Relaxed structures from a DFT study of the reaction Ga(CH3)2* → GaCH3* + CH3(g) (desorption of a radical) at a surface As atom on otherwise clean GaAs(110)

They can include metastable forms and reference structures, such as a clean host or a free molecule. Learned potentials proposed many of the starting structures, and made any amorphous part.

A slab (As30C3Ga31H21), relaxed in r2SCAN+rVV10 with the first 24 atoms held:
85
Lattice="11.9806 0 0 0 11.2954 0 0 0 27.5" pbc="T T F"
H 0 0.529 6.033
H 3.994 0.529 6.033
H 7.987 0.529 6.033
H 1.997 3.73 6
H 5.99 3.73 6
H 9.984 3.73 6
H 0 6.176 6.033
H 3.994 6.176 6.033
H 7.987 6.176 6.033
H 1.997 9.378 6
H 5.99 9.378 6
H 9.984 9.378 6
As 0 1.412 7.282
As 3.994 1.412 7.282
As 7.987 1.412 7.282
Ga 1.997 2.824 7.282
Ga 5.99 2.824 7.282
Ga 9.984 2.824 7.282
As 0 7.06 7.282
As 3.994 7.06 7.282
As 7.987 7.06 7.282
Ga 1.997 8.472 7.282
Ga 5.99 8.472 7.282
Ga 9.984 8.472 7.282
Ga 4.003 5.572 9.244
Ga 7.981 5.57 9.239
Ga 11.978 5.571 9.238
Ga -0.001 11.22 9.242
Ga 3.995 11.216 9.231
Ga 7.986 11.224 9.244
As 1.998 4.166 9.291
As 5.991 4.152 9.305
As 9.982 4.162 9.291
As 1.997 9.806 9.293
As 5.991 9.807 9.293
As 9.983 9.809 9.291
As 4 1.342 11.231
Ga 1.995 8.366 11.248
As 7.986 1.324 11.262
As 11.977 1.325 11.264
Ga 1.991 2.746 11.261
Ga 9.977 2.747 11.265
Ga 6.004 2.76 11.306
As 3.997 6.95 11.28
As 7.99 6.955 11.266
As 11.976 6.954 11.265
Ga 5.995 8.374 11.254
Ga 9.982 8.382 11.256
As 1.99 9.82 13.227
As 6.015 9.826 13.237
As 9.966 9.831 13.237
Ga 4.005 11.207 13.215
As 6 4.107 13.33
As 2.008 4.178 13.266
As 9.971 4.174 13.266
Ga 7.95 5.58 13.328
Ga 11.973 5.585 13.33
Ga 11.968 11.233 13.311
Ga 7.987 11.293 13.344
Ga 4.048 5.576 13.353
Ga 1.874 2.345 14.819
Ga 9.941 2.338 14.831
Ga 1.986 7.997 14.801
Ga 6.003 8.006 14.82
Ga 9.984 8.006 14.802
As 4.03 1.321 15.241
Ga 6.149 2.736 15.384
As 7.997 1.13 15.497
As 11.925 1.127 15.492
As 3.991 6.84 15.489
As 7.997 6.817 15.478
As 11.977 6.81 15.476
H 1.401 10.052 16.616
H 6.415 10.116 16.654
Ga 3.901 10.719 16.746
C 5.941 3.753 17.058
H 5.014 4.328 17.057
H 6.778 4.441 17.185
C 2.182 10.035 17.378
C 5.621 10.058 17.402
H 2.295 9.028 17.784
H 5.53 9.039 17.783
H 5.93 3.054 17.897
H 1.829 10.691 18.18
H 5.943 10.703 18.227

A slab (As30C3Ga31H21), relaxed in r2SCAN+rVV10 with the first 24 atoms held:
85
Lattice="11.9806 0 0 0 11.2954 0 0 0 27.5" pbc="T T F"
H 0 0.529 6.033
H 3.994 0.529 6.033
H 7.987 0.529 6.033
H 1.997 3.73 6
H 5.99 3.73 6
H 9.984 3.73 6
H 0 6.176 6.033
H 3.994 6.176 6.033
H 7.987 6.176 6.033
H 1.997 9.378 6
H 5.99 9.378 6
H 9.984 9.378 6
As 0 1.412 7.282
As 3.994 1.412 7.282
As 7.987 1.412 7.282
Ga 1.997 2.824 7.282
Ga 5.99 2.824 7.282
Ga 9.984 2.824 7.282
As 0 7.06 7.282
As 3.994 7.06 7.282
As 7.987 7.06 7.282
Ga 1.997 8.472 7.282
Ga 5.99 8.472 7.282
Ga 9.984 8.472 7.282
Ga 4.003 5.571 9.244
Ga 7.981 5.57 9.239
Ga 11.978 5.57 9.238
Ga -0.001 11.221 9.242
Ga 3.995 11.217 9.231
Ga 7.986 11.225 9.244
As 1.998 4.166 9.291
As 5.991 4.152 9.305
As 9.982 4.162 9.291
As 1.997 9.806 9.292
As 5.991 9.807 9.293
As 9.982 9.809 9.291
As 4 1.341 11.232
Ga 1.996 8.365 11.247
As 7.985 1.324 11.263
As 11.977 1.325 11.264
Ga 1.991 2.745 11.26
Ga 9.977 2.747 11.265
Ga 6.004 2.759 11.306
As 3.997 6.949 11.28
As 7.99 6.955 11.266
As 11.975 6.955 11.263
Ga 5.995 8.375 11.254
Ga 9.982 8.383 11.256
As 1.99 9.82 13.226
As 6.015 9.826 13.238
As 9.967 9.83 13.238
Ga 4.005 11.207 13.218
As 6 4.108 13.331
As 2.007 4.178 13.264
As 9.971 4.173 13.267
Ga 7.95 5.58 13.329
Ga 11.972 5.584 13.327
Ga 11.969 11.233 13.311
Ga 7.987 11.293 13.346
Ga 4.046 5.574 13.352
Ga 1.874 2.347 14.819
Ga 9.944 2.336 14.833
Ga 1.988 7.991 14.792
Ga 6.004 8.006 14.82
Ga 9.985 8.005 14.803
As 4.029 1.324 15.24
Ga 6.15 2.737 15.383
As 7.998 1.13 15.498
As 11.928 1.125 15.493
As 3.991 6.839 15.489
As 7.997 6.816 15.478
As 11.978 6.808 15.474
H 1.43 9.962 16.641
H 6.394 10.108 16.634
Ga 3.89 10.741 16.769
C 5.94 3.751 17.058
H 5.016 4.331 17.054
H 6.779 4.436 17.19
C 2.168 10.103 17.434
C 5.611 10.056 17.395
H 5.514 9.036 17.772
H 5.922 3.051 17.897
H 2.291 9.177 17.996
H 1.739 10.863 18.095
H 5.956 10.692 18.217

A slab (As30C2Ga31H18, net moment 1 μB), relaxed in r2SCAN+rVV10 with the first 24 atoms held:
81
Lattice="11.9806 0 0 0 11.2954 0 0 0 27.5" pbc="T T F"
H 0 0.529 6.033
H 3.994 0.529 6.033
H 7.987 0.529 6.033
H 1.997 3.73 6
H 5.99 3.73 6
H 9.984 3.73 6
H 0 6.176 6.033
H 3.994 6.176 6.033
H 7.987 6.176 6.033
H 1.997 9.378 6
H 5.99 9.378 6
H 9.984 9.378 6
As 0 1.412 7.282
As 3.994 1.412 7.282
As 7.987 1.412 7.282
Ga 1.997 2.824 7.282
Ga 5.99 2.824 7.282
Ga 9.984 2.824 7.282
As 0 7.06 7.282
As 3.994 7.06 7.282
As 7.987 7.06 7.282
Ga 1.997 8.472 7.282
Ga 5.99 8.472 7.282
Ga 9.984 8.472 7.282
Ga 4.016 5.568 9.24
Ga 7.979 5.577 9.246
Ga 11.964 5.565 9.237
Ga 3.999 11.216 9.233
Ga 11.977 11.212 9.23
As 5.999 4.149 9.308
As 1.999 4.182 9.276
As 9.972 4.161 9.297
As 1.997 9.803 9.284
As 6.001 9.804 9.3
As 9.974 9.802 9.3
Ga 7.987 11.234 9.252
As 4.004 1.359 11.222
As 11.978 1.361 11.219
Ga 2.003 2.774 11.243
Ga 1.992 8.299 11.196
As 7.985 1.342 11.278
Ga 5.997 2.777 11.324
Ga 9.978 2.767 11.289
As 4.021 6.941 11.273
As 7.985 6.911 11.308
As 11.951 6.934 11.27
Ga 6.009 8.373 11.269
Ga 9.964 8.367 11.266
As 1.996 9.798 13.091
As 2.02 4.273 13.22
As 5.993 9.834 13.243
As 9.969 9.829 13.236
Ga 0.017 11.198 13.179
Ga 3.968 11.212 13.191
Ga 7.978 11.269 13.328
As 5.956 4.068 13.396
As 10.017 4.128 13.354
Ga 7.951 5.518 13.398
Ga -0.001 5.659 13.405
Ga 4.06 5.651 13.399
Ga 1.997 2.426 14.704
Ga 5.994 8.021 14.841
Ga 9.996 8.015 14.829
Ga 9.9 2.246 14.911
Ga 2.005 8.347 15.033
As 0.105 1.115 15.349
As 3.883 1.101 15.337
Ga 6.094 2.643 15.448
As 7.954 1.025 15.542
As 7.996 6.833 15.491
As 0.049 6.931 15.522
As 3.958 6.936 15.52
Ga 2.123 10.855 16.395
H 4.861 4.222 17.044
C 5.802 3.672 17.094
H 6.616 4.389 17.221
H 5.783 2.996 17.95
C 1.964 10.766 18.357
H 1.072 10.208 18.636
H 1.897 0.49 18.742
H 2.848 10.277 18.767
